Relaxed surfaces of TcV4Mo3 (R-3m)

Miller indices refer to the conventional cell with roughly a = 4.3 Å, c = 21.1 Å. A slab's termination, or an adsorbate's site, needn't be the most stable one. Unless it was free, the lattice is the bulk crystal's, which may come from another functional.

A (01-18) slab (15 Mo, 5 Tc and 20 V atoms), relaxed in r2SCAN:
40
Lattice="4.3063 0 0 0 12.1771 0 0 0 23.2161" pbc="T T F"
Mo 2.153 3.046 7.305
Mo 2.153 6.089 7.305
Mo 2.153 12.167 7.303
V 0 1.508 7.408
V 0 4.589 7.424
V 0 7.622 7.415
Tc 2.153 9.123 7.39
V 0 10.614 7.397
Tc 0 6.081 9.435
V 2.153 7.59 9.438
V 2.153 10.648 9.447
Mo 0 12.176 9.449
V 2.153 1.528 9.471
Mo 0 3.044 9.454
V 2.153 4.568 9.458
Mo 0 9.123 9.451
Mo 2.153 0.002 11.623
V 0 1.534 11.62
Tc 2.153 3.04 11.608
V 0 4.546 11.596
Mo 2.153 6.077 11.593
V 0 7.593 11.596
Mo 2.153 9.128 11.608
V 0 10.664 11.62
V 2.153 4.552 13.745
V 2.153 1.511 13.758
Mo 0 3.035 13.762
Mo 0 6.081 13.767
V 2.153 7.609 13.769
Mo 0 9.133 13.765
V 2.153 10.666 13.778
Tc 0 12.175 13.782
V 0 1.49 15.792
V 0 4.572 15.808
V 0 7.642 15.819
Tc 2.153 9.134 15.826
V 0 10.635 15.801
Mo 2.153 3.033 15.911
Mo 2.153 6.089 15.913
Mo 2.153 12.168 15.911

A (11-20) slab (15 Mo, 5 Tc and 20 V atoms), relaxed in r2SCAN:
40
Lattice="7.4539 0 0 -2.4879 7.0316 0 0 0 23.1926" pbc="T T F"
Mo 4.962 1.768 7.29
Mo 2.483 3.516 7.284
Mo 0.004 5.264 7.29
Tc 0 0 7.376
V 2.46 0.876 7.402
V -0.019 2.63 7.407
V 4.985 4.402 7.407
V 2.506 6.156 7.402
Mo 3.727 0 9.432
V 6.222 0.884 9.446
Mo 1.239 1.767 9.441
V 3.742 2.639 9.439
Tc -1.244 3.516 9.43
V 1.224 4.393 9.439
Mo 3.727 5.265 9.441
V -1.256 6.148 9.446
Tc 0 0 11.596
V 2.47 0.871 11.596
Mo 4.977 1.766 11.596
V -0.011 2.627 11.596
Mo 2.483 3.516 11.596
V 4.977 4.404 11.596
Mo -0.011 5.265 11.596
V 2.496 6.161 11.596
V 6.222 0.884 13.747
V -1.256 6.148 13.747
Mo 3.727 0 13.761
Mo 1.239 1.767 13.752
V 3.742 2.639 13.754
Tc -1.244 3.516 13.763
V 1.224 4.393 13.754
Mo 3.727 5.265 13.752
Tc 0 0 15.817
V 2.46 0.876 15.791
V -0.019 2.63 15.786
V 4.985 4.402 15.786
V 2.506 6.156 15.791
Mo 4.962 1.768 15.903
Mo 2.483 3.516 15.908
Mo 0.004 5.264 15.903

A (0001) slab (6 Mo, 2 Tc and 8 V atoms), relaxed in r2SCAN with the first 6 atoms held:
16
Lattice="4.3063 0 0 -2.1532 3.7294 0 0 0 27.7463" pbc="T T F"
Mo 0 2.486 11.666
V 0 0 12.562
Mo 2.153 1.243 13.429
V 0 2.486 14.317
Tc 0 0 15.18
V 2.153 1.243 16.043
V 0 0 7.526
Tc 2.153 1.243 8.242
V 0 2.486 8.953
Mo 0 0 9.885
V 2.153 1.243 10.751
Mo 0 2.486 16.948
V 0 0 17.818
Mo 2.153 1.243 18.782
V 0 2.486 19.459
Mo 0 0 20.219

A (10-11) slab (18 Mo, 6 Tc and 24 V atoms), relaxed in r2SCAN:
48
Lattice="4.3063 0 0 0 14.2722 0 0 0 25.5971" pbc="T T F"
Mo 0 10.607 7.531
V 2.153 0.569 7.966
V 0 7.907 7.957
Mo 2.153 12.282 8.249
Mo 0 5.271 8.284
V 2.153 9.766 8.715
V 0 2.707 8.779
Tc 0 0.003 9.114
Tc 2.153 7.159 9.121
V 2.153 4.62 9.541
V 0 11.703 9.633
Mo 2.153 1.932 9.985
Mo 0 9.066 10.044
V 0 6.462 10.475
V 2.153 13.615 10.539
Mo 0 3.894 10.924
Mo 2.153 11.029 10.99
V 0 1.283 11.409
V 2.153 8.417 11.442
Mo 2.153 5.846 11.859
Mo 0 12.991 11.91
V 2.153 3.222 12.324
V 0 10.366 12.375
Tc 2.153 0.65 12.799
Tc 0 7.786 12.799
V 0 5.206 13.222
V 2.153 12.349 13.273
Mo 0 2.581 13.687
Mo 2.153 9.726 13.738
V 0 0.017 14.188
V 2.153 7.155 14.155
Mo 2.153 4.543 14.607
Mo 0 11.677 14.673
V 2.153 1.957 15.059
V 0 9.11 15.122
Mo 0 6.505 15.553
Mo 2.153 13.64 15.613
V 0 3.869 15.964
V 2.153 10.951 16.056
Tc 0 1.296 16.483
Tc 2.153 8.412 16.476
V 0 12.865 16.818
V 2.153 5.806 16.882
Mo 2.153 3.29 17.348
Mo 0 10.301 17.314
V 2.153 0.73 17.632
V 0 7.665 17.64
Mo 0 4.964 18.066

A (01-15) slab (12 Mo, 4 Tc and 16 V atoms), relaxed in r2SCAN with the first 12 atoms held:
32
Lattice="4.3063 0 0 2.1532 9.3815 0 0 0 25.3974" pbc="T T F"
V 2.153 8.37 10.759
Mo 4.306 6.896 11.116
V 2.153 5.408 11.459
Tc 4.306 3.938 11.818
V 2.153 2.468 12.178
Mo 4.306 0.979 12.521
V 4.306 8.887 12.877
Mo 2.153 7.393 13.215
V 4.306 5.899 13.553
Mo 2.153 4.425 13.909
V 4.306 2.937 14.252
Tc 2.153 1.467 14.611
V 2.154 4.389 7.559
Mo 4.307 2.904 7.717
V 2.153 1.446 8.095
Mo 2.153 9.313 8.343
V 4.306 7.855 8.729
Tc 2.154 6.39 9.072
V 4.307 4.937 9.343
Mo 2.153 3.445 9.74
V 4.307 1.967 10.065
Mo 2.154 0.467 10.41
V 4.306 0.022 14.976
Mo 4.306 7.893 15.312
V 2.153 6.409 15.662
Mo 4.305 4.906 16.111
V 2.153 3.386 16.267
Mo 4.307 1.992 16.714
V 2.153 0.485 16.955
Tc 2.153 8.426 17.283
V 4.306 7.033 17.609
Mo 2.153 5.507 17.844

A (12-38) slab (27 Mo, 9 Tc and 36 V atoms), relaxed in r2SCAN:
72
Lattice="8.6084 0 0 4.3 10.5474 0 0 0 24.5394" pbc="T T F"
Mo 2.162 3.479 7.415
Mo 6.433 8.731 7.428
Mo 10.77 8.775 7.426
V 6.464 0.746 7.498
V 2.139 0.764 7.495
Tc 6.438 3.488 7.503
V 6.392 6.069 7.505
V 10.816 6.058 7.514
Mo 4.3 1.729 8.508
Mo 8.606 1.74 8.504
V 8.585 4.382 8.537
Tc 4.29 7.004 8.546
Mo 8.611 7.031 8.496
V 4.314 4.358 8.551
V 4.288 9.625 8.561
V 8.61 9.658 8.561
V 6.444 2.645 9.745
Mo 2.148 0.007 9.781
Tc 6.453 0.009 9.778
V 2.159 2.656 9.757
Mo 6.447 5.297 9.783
Mo 10.758 5.283 9.779
V 6.453 7.931 9.76
V 10.749 7.944 9.772
V 4.321 0.892 11.031
V 8.584 0.875 11.023
Tc 4.301 3.509 11.015
Mo 8.602 3.511 11.022
V 4.282 6.148 11.024
V 8.619 6.161 11.037
Mo 4.29 8.782 11.03
Mo 8.608 8.791 11.036
Mo 6.448 1.749 12.271
Mo 2.152 1.764 12.268
V 2.16 4.398 12.263
V 6.435 4.377 12.262
Mo 6.45 7.03 12.27
Tc 10.754 7.03 12.27
V 6.465 9.683 12.277
V 10.74 9.662 12.276
Tc 4.299 0.004 13.524
Mo 8.607 0.002 13.517
V 4.279 2.621 13.508
V 8.625 2.638 13.516
Mo 4.292 5.269 13.504
Mo 8.61 5.278 13.51
V 4.281 7.899 13.502
V 8.618 7.912 13.515
V 2.156 0.868 14.794
V 6.441 0.857 14.782
Tc 2.147 3.504 14.761
Mo 6.452 3.506 14.758
V 6.446 6.129 14.78
V 10.76 6.117 14.768
Mo 6.453 8.764 14.757
Mo 10.75 8.777 14.76
Mo 4.3 1.784 16.031
Mo 8.602 1.773 16.036
V 4.29 4.402 15.978
V 8.612 4.435 15.978
Mo 4.289 7.029 16.044
Tc 8.61 7.057 15.993
V 4.315 9.679 16.002
V 8.586 9.702 15.988
Tc 2.162 0.025 17.036
V 6.461 2.749 17.045
V 2.136 2.767 17.041
V 6.508 7.991 17.034
V 10.693 8.002 17.025
Mo 6.437 0.034 17.124
Mo 6.466 5.33 17.112
Mo 10.738 5.286 17.114

A (10-10) slab (27 Mo, 9 Tc and 36 V atoms), relaxed in r2SCAN:
72
Lattice="4.3063 0 0 0 21.081 0 0 0 24.525" pbc="T T F"
Mo 0 5.304 7.432
Mo 0 10.573 7.411
Mo 0 15.845 7.409
Tc 0 0.025 7.493
V 0 2.744 7.48
V 0 7.973 7.518
V 0 13.309 7.496
V 0 18.561 7.484
Mo 2.153 1.778 8.503
Tc 2.153 7.044 8.535
V 2.153 9.668 8.54
Mo 2.153 12.315 8.493
V 2.153 14.937 8.544
Mo 2.153 17.579 8.495
V 2.153 20.236 8.532
V 2.153 4.436 8.564
V 0 11.412 9.739
V 0 16.646 9.747
V 0 0.855 9.753
Mo 0 3.502 9.776
V 0 6.133 9.767
Mo 0 8.771 9.77
Tc 0 14.043 9.765
Mo 0 19.303 9.777
Tc 2.153 0 11.012
V 2.153 2.601 11.032
Mo 2.153 5.277 11.024
V 2.153 7.89 11.027
Mo 2.153 10.548 11.011
V 2.153 13.195 11.011
Mo 2.153 15.806 11.025
V 2.153 18.457 11.018
Mo 0 1.751 12.271
V 0 4.403 12.264
Tc 0 7.027 12.263
V 0 9.651 12.261
Mo 0 12.303 12.254
V 0 14.915 12.273
Mo 0 17.568 12.263
V 0 20.22 12.252
V 2.153 0.859 13.514
Mo 2.153 3.506 13.514
V 2.153 6.164 13.498
Mo 2.153 8.777 13.501
V 2.153 11.453 13.493
Tc 2.153 14.054 13.513
V 2.153 16.678 13.507
Mo 2.153 19.329 13.5
Mo 0 10.552 14.749
Mo 0 15.832 14.748
Tc 0 0.011 14.76
V 0 2.642 14.786
Mo 0 5.283 14.755
V 0 7.921 14.758
V 0 13.199 14.772
V 0 18.49 14.778
Mo 2.153 1.739 16.032
V 2.153 4.386 15.985
Tc 2.153 7.01 15.99
V 2.153 9.618 15.961
Mo 2.153 12.276 16.022
V 2.153 14.899 15.993
Mo 2.153 17.556 16.03
V 2.153 20.198 15.981
V 0 0.745 17.029
V 0 6.081 17.007
V 0 11.31 17.045
Tc 0 14.029 17.032
V 0 16.574 17.041
Mo 0 3.481 17.114
Mo 0 8.75 17.093
Mo 0 19.29 17.116

A (1 0 -1 16) slab (27 Mo, 9 Tc and 36 V atoms), relaxed in r2SCAN:
72
Lattice="4.3063 0 0 0 21.0949 0 0 0 24.5505" pbc="T T F"
Mo 0 3.477 7.434
Mo 0 8.756 7.435
Mo 0 19.294 7.432
V 0 0.747 7.526
V 0 6.031 7.499
V 0 11.305 7.477
Tc 0 14.031 7.5
V 0 16.629 7.531
Mo 2.153 1.729 8.521
Mo 2.153 7.014 8.52
Mo 2.153 12.28 8.506
V 2.153 14.919 8.522
Tc 2.153 17.558 8.538
V 2.153 4.362 8.579
V 2.153 9.649 8.572
V 2.153 20.174 8.56
Tc 0 0.008 9.78
V 0 2.646 9.766
Mo 0 5.271 9.792
V 0 7.911 9.785
Mo 0 10.547 9.791
V 0 13.198 9.75
Mo 0 15.846 9.785
V 0 18.502 9.76
V 2.153 0.878 11.008
Tc 2.153 3.504 11.025
Mo 2.153 8.778 11.046
Mo 2.153 14.054 11.025
V 2.153 16.704 11.015
Mo 2.153 19.335 11.03
V 2.153 6.141 11.055
V 2.153 11.426 11.063
Mo 0 1.752 12.265
V 0 4.391 12.263
Tc 0 7.026 12.275
V 0 9.661 12.287
Mo 0 12.299 12.286
V 0 14.927 12.278
Mo 0 17.573 12.275
V 0 20.22 12.273
V 2.153 2.626 13.488
Mo 2.153 5.274 13.505
V 2.153 7.91 13.495
Tc 2.153 10.547 13.526
V 2.153 13.174 13.542
Mo 2.153 15.811 13.521
V 2.153 18.442 13.536
Mo 2.153 21.093 13.525
V 0 0.854 14.8
Mo 0 3.505 14.76
V 0 6.141 14.765
Mo 0 8.781 14.759
V 0 11.406 14.784
Tc 0 14.044 14.771
V 0 16.644 14.79
Mo 0 19.301 14.765
Mo 2.153 1.772 16.045
V 2.153 4.403 15.978
Mo 2.153 7.038 16.031
V 2.153 9.69 15.971
Mo 2.153 12.322 16.03
V 2.153 14.973 15.99
Tc 2.153 17.588 16.013
V 2.153 20.228 16.028
V 0 13.304 17.024
V 0 18.518 17.019
Tc 0 0.02 17.05
V 0 2.747 17.073
Mo 0 5.296 17.115
V 0 8.02 17.052
Mo 0 10.575 17.117
Mo 0 15.853 17.118

A (11-23) slab (30 Mo, 10 Tc and 40 V atoms), relaxed in r2SCAN:
80
Lattice="7.4588 0 0 -2.4863 14.699 0 0 0 24.8734" pbc="T T F"
Tc 4.923 14.662 7.563
V 1.376 6.408 7.791
V -0.076 13.815 7.797
Mo 3.629 5.668 7.939
Mo 2.503 12.972 7.91
V 6.178 4.74 8.247
V 4.931 12.212 8.197
Mo 1.203 3.944 8.329
Mo -0.034 11.342 8.325
V 2.445 10.498 8.638
V 3.669 3.122 8.678
Mo 6.158 2.306 8.774
Mo 4.934 9.643 8.791
V 1.197 1.439 9.117
V -0.076 8.884 9.126
Tc 3.715 0.627 9.337
Tc 2.474 7.995 9.336
V 4.926 7.201 9.61
V 3.723 14.513 9.597
Mo 0.019 6.304 9.827
Mo -1.22 13.636 9.903
V 1.279 12.809 10.131
V 2.516 5.443 10.152
Mo 4.984 4.6 10.381
Mo 3.735 11.949 10.391
V -1.246 11.108 10.65
V 0.011 3.762 10.653
Mo 2.489 2.928 10.897
Mo 1.239 10.283 10.879
V 4.984 2.078 11.148
V 3.741 9.436 11.142
Tc -0.004 1.266 11.399
Tc -1.247 8.615 11.374
V 1.242 7.782 11.635
V 2.494 0.447 11.671
Mo 3.727 6.952 11.911
Mo 2.48 14.296 11.927
V 6.213 6.12 12.167
V 4.963 13.464 12.182
Mo 1.243 5.252 12.437
Mo 0 12.601 12.437
V 3.732 4.384 12.707
V 2.496 11.738 12.691
Mo 4.979 10.907 12.947
Mo 6.218 3.551 12.963
V 1.244 2.721 13.238
V -0.008 10.056 13.202
Tc 3.733 1.889 13.5
Tc 2.49 9.238 13.474
V 6.204 1.068 13.731
V 4.961 8.425 13.726
Mo 1.247 0.22 13.994
Mo -0.002 7.576 13.977
V 2.475 6.742 14.22
V 1.246 14.094 14.224
Mo 4.961 5.904 14.492
Mo 3.724 13.253 14.483
V -0.029 5.06 14.721
V -1.279 12.393 14.742
Mo 2.468 4.2 15.046
Mo 1.22 11.566 14.971
V 5.019 3.303 15.263
V 3.736 10.689 15.276
Tc 0.012 2.508 15.537
Tc -1.228 9.877 15.536
V 2.563 1.62 15.748
V 1.289 9.064 15.757
Mo 5.011 0.861 16.082
Mo 3.787 8.197 16.099
V 0.042 0.005 16.235
V -1.183 7.381 16.195
Mo 1.283 6.56 16.545
Mo 0.034 13.86 16.549
V 3.767 5.764 16.626
V 2.528 12.99 16.677
Mo 6.316 4.835 16.934
Mo 4.956 12.231 16.963
V 1.11 4.095 17.082
V 0.076 11.387 17.077
Tc 2.535 10.54 17.311

A (02-21) slab (18 Mo, 6 Tc and 24 V atoms), relaxed in r2SCAN with the first 18 atoms held:
48
Lattice="4.3063 0 0 -2.1532 14.1089 0 0 0 25.4904" pbc="T T F"
V 2.153 2.279 10.771
Mo 2.153 4.927 11.005
V 2.153 7.531 11.235
Mo 2.153 10.171 11.469
V 2.153 12.811 11.702
Mo 0 1.306 11.932
V 0 3.954 12.167
Tc 0 6.562 12.397
V 0 9.17 12.628
Mo 0 11.818 12.862
V 2.153 0.312 13.093
Mo 2.153 2.952 13.326
V 2.153 5.593 13.56
Mo 2.153 8.196 13.79
V 2.153 10.844 14.024
Tc 2.153 13.452 14.255
V 0 1.951 14.486
Mo 0 4.599 14.72
Mo -0.001 5.308 7.555
V 0.001 7.891 7.746
Mo 0.002 10.551 7.894
V 0 13.252 8.201
Mo 2.153 1.695 8.35
V 2.153 4.371 8.582
Tc 2.153 6.937 8.694
V 2.154 9.546 8.927
Mo 2.154 12.168 9.117
V 0.001 0.652 9.419
Mo 0 3.267 9.517
V 0 5.92 9.863
Mo 0 8.537 10.065
V 0 11.159 10.273
Tc 0 13.78 10.53
V 0 7.233 14.961
Mo 0 9.846 15.189
V 0 12.468 15.434
Mo 2.153 0.966 15.619
V 2.153 3.609 15.909
Tc 2.153 6.23 16.09
V 2.153 8.82 16.325
Mo 2.153 11.455 16.603
V 2.153 14.055 16.794
Mo 0 2.555 16.981
V 0 5.256 17.056
Mo 0 7.847 17.376
V 0 10.409 17.545
Tc 0 13.127 17.775
V 2.153 1.467 17.936

A (1 0 -1 10) slab (18 Mo, 6 Tc and 24 V atoms), relaxed in r2SCAN:
48
Lattice="4.3063 0 0 0 14.2799 0 0 0 25.6021" pbc="T T F"
Mo 0 2.337 7.552
V 0 5.067 7.918
V 2.153 12.324 7.943
Mo 2.153 0.674 8.224
Tc 0 7.732 8.358
V 2.153 3.201 8.727
V 0 10.26 8.799
Mo 2.153 5.84 9.103
Mo 0 12.969 9.085
V 2.153 8.405 9.535
V 0 1.28 9.658
Mo 0 3.912 10.046
Tc 2.153 11.03 9.971
V 0 6.538 10.481
V 2.153 13.628 10.513
Mo 2.153 1.945 10.986
Mo 0 9.102 10.955
V 0 11.686 11.404
V 2.153 4.552 11.47
Mo 2.153 7.142 11.879
Tc 0 14.266 11.888
V 2.153 9.746 12.327
V 0 2.6 12.368
Mo 0 5.21 12.837
Mo 2.153 12.316 12.765
V 2.153 0.647 13.234
V 0 7.781 13.275
Tc 2.153 3.26 13.714
Mo 0 10.384 13.723
V 0 12.975 14.132
V 2.153 5.84 14.198
Mo 0 1.301 14.616
Mo 2.153 8.425 14.647
V 0 3.898 15.089
V 2.153 10.988 15.121
Tc 0 6.497 15.631
Mo 2.153 13.615 15.557
V 2.153 1.966 15.945
V 0 9.122 16.067
Mo 2.153 4.557 16.517
Mo 0 11.687 16.499
V 2.153 7.267 16.803
V 0 0.045 16.875
Tc 2.153 9.795 17.244
Mo 0 2.572 17.378
V 0 5.202 17.659
V 2.153 12.46 17.684
Mo 2.153 0.909 18.05
